Relaxed structures: P21/m HfTe3(001) on R-3m LiPb(11-20)

3 cells of HfTe3(001) on 4 of LiPb(11-20), with [110] along [1-10-1]; the film is strained by +3.4% and −2.4% in the plane and −0.8% along its normal. The learned potential PET-MAD placed the film on the substrate, for up to three pairs of terminations. DFT then relaxed up to 6 Å on each side of the interface, with the rest of the substrate held and the rest of the film rigid, and the same atoms of each slab alone.

The interface (12 Hf, 20 Li, 20 Pb and 36 Te atoms), relaxed in r2SCAN+rVV10:
88
Lattice="7.0423 0 0 0.038 9.9727 0 0 0 43.2" pbc="T T F"
Li 3.515 0.011 6.795
Li 7.036 0.011 6.795
Pb 1.761 2.506 6.797
Pb 5.282 2.506 6.797
Li 3.534 4.997 6.795
Li 7.055 4.997 6.795
Pb 1.78 7.492 6.797
Pb 5.301 7.492 6.797
Pb 1.755 0.013 9.239
Pb 5.276 0.013 9.239
Pb 1.774 5 9.239
Pb 5.295 5 9.239
Li 3.528 2.507 9.324
Li 7.05 2.507 9.324
Li 3.547 7.494 9.324
Li 7.069 7.494 9.324
Li 0 0 11.765
Li 3.521 0 11.765
Pb 1.77 2.493 11.765
Pb 5.291 2.493 11.765
Li 0.019 4.986 11.765
Li 3.54 4.986 11.765
Pb 1.789 7.479 11.765
Pb 5.31 7.479 11.765
Li 0.009 2.471 14.193
Li 3.533 2.472 14.172
Li 0.028 7.454 14.173
Li 3.551 7.458 14.195
Pb 1.816 5.01 14.447
Pb 1.804 0.023 14.478
Pb 5.259 4.934 14.48
Pb 5.287 9.918 14.453
Pb 1.796 2.496 16.723
Pb 5.271 2.484 16.726
Pb 1.761 7.496 16.724
Pb 5.343 7.455 16.725
Li 7.034 0.002 17.026
Li 0.038 4.98 17.023
Li 3.569 0.021 17.644
Li 3.49 4.975 17.655
Te 7.042 0.014 19.867
Te 0.036 5.025 19.866
Te 4.728 8.357 19.947
Te 2.372 1.663 19.961
Te 4.704 3.378 19.954
Te 2.386 6.658 19.952
Hf 0.036 7.506 21.532
Hf 4.724 0.871 21.56
Hf 2.354 4.171 21.561
Te 0.014 2.52 22.723
Te 4.723 5.845 22.72
Te 2.387 9.166 22.721
Te 3.539 2.521 23.682
Te 1.198 5.848 23.67
Te 5.917 9.168 23.669
Hf 1.183 0.859 24.859
Hf 5.891 4.183 24.859
Hf 3.556 7.508 24.859
Te 5.905 1.754 26.524
Te 1.186 3.305 26.471
Te 3.57 5.079 26.524
Te 5.893 6.629 26.471
Te 1.235 8.403 26.524
Te 3.558 9.954 26.471
Te 3.549 2.505 29.844
Te 1.214 5.829 29.844
Te 5.922 9.153 29.844
Te 1.247 0.934 29.913
Te 5.955 4.259 29.913
Te 3.62 7.583 29.913
Hf 3.584 0.064 31.519
Hf 1.249 3.389 31.519
Hf 5.956 6.713 31.519
Te 5.932 1.726 32.696
Te 3.598 5.05 32.696
Te 1.263 8.374 32.696
Te 2.42 1.732 33.672
Te 0.085 5.056 33.672
Te 4.793 8.38 33.672
Hf 0.055 0.063 34.86
Hf 4.762 3.387 34.86
Hf 2.427 6.711 34.86
Te 4.78 0.911 36.49
Te 0.04 2.538 36.474
Te 2.445 4.235 36.49
Te 4.747 5.862 36.474
Te 0.11 7.559 36.49
Te 2.412 9.187 36.474

The strained slab of P21/m HfTe3(001) alone (12 Hf and 36 Te atoms), relaxed in r2SCAN+rVV10:
48
Lattice="7.0423 0 0 0.038 9.9727 0 0 0 30.24" pbc="T T F"
Te 7.012 0.002 6.795
Te 2.405 1.728 6.795
Te 4.677 3.326 6.795
Te 0.071 5.053 6.795
Te 2.342 6.651 6.795
Te 4.778 8.377 6.795
Hf 4.71 0.866 8.47
Hf 2.375 4.19 8.47
Hf 0.04 7.514 8.47
Te 0.018 2.528 9.642
Te 4.726 5.852 9.642
Te 2.391 9.176 9.642
Te 3.543 2.529 10.602
Te 1.208 5.853 10.602
Te 5.916 9.178 10.602
Hf 1.188 0.868 11.788
Hf 5.895 4.192 11.788
Hf 3.56 7.516 11.788
Te 1.19 3.314 13.4
Te 5.897 6.638 13.4
Te 3.562 9.962 13.4
Te 5.909 1.763 13.453
Te 3.574 5.087 13.453
Te 1.24 8.411 13.453
Te 1.251 0.943 16.842
Te 3.553 2.514 16.773
Te 5.959 4.267 16.842
Te 1.218 5.838 16.773
Te 3.624 7.591 16.842
Te 5.926 9.162 16.773
Hf 3.588 0.073 18.448
Hf 1.253 3.397 18.448
Hf 5.96 6.721 18.448
Te 5.937 1.734 19.625
Te 3.602 5.059 19.625
Te 1.267 8.383 19.625
Te 2.424 1.74 20.601
Te 0.089 5.064 20.601
Te 4.797 8.389 20.601
Hf 0.059 0.071 21.789
Hf 4.766 3.396 21.789
Hf 2.432 6.72 21.789
Te 4.784 0.92 23.419
Te 0.044 2.547 23.403
Te 2.449 4.244 23.419
Te 4.751 5.871 23.403
Te 0.115 7.568 23.419
Te 2.416 9.195 23.403
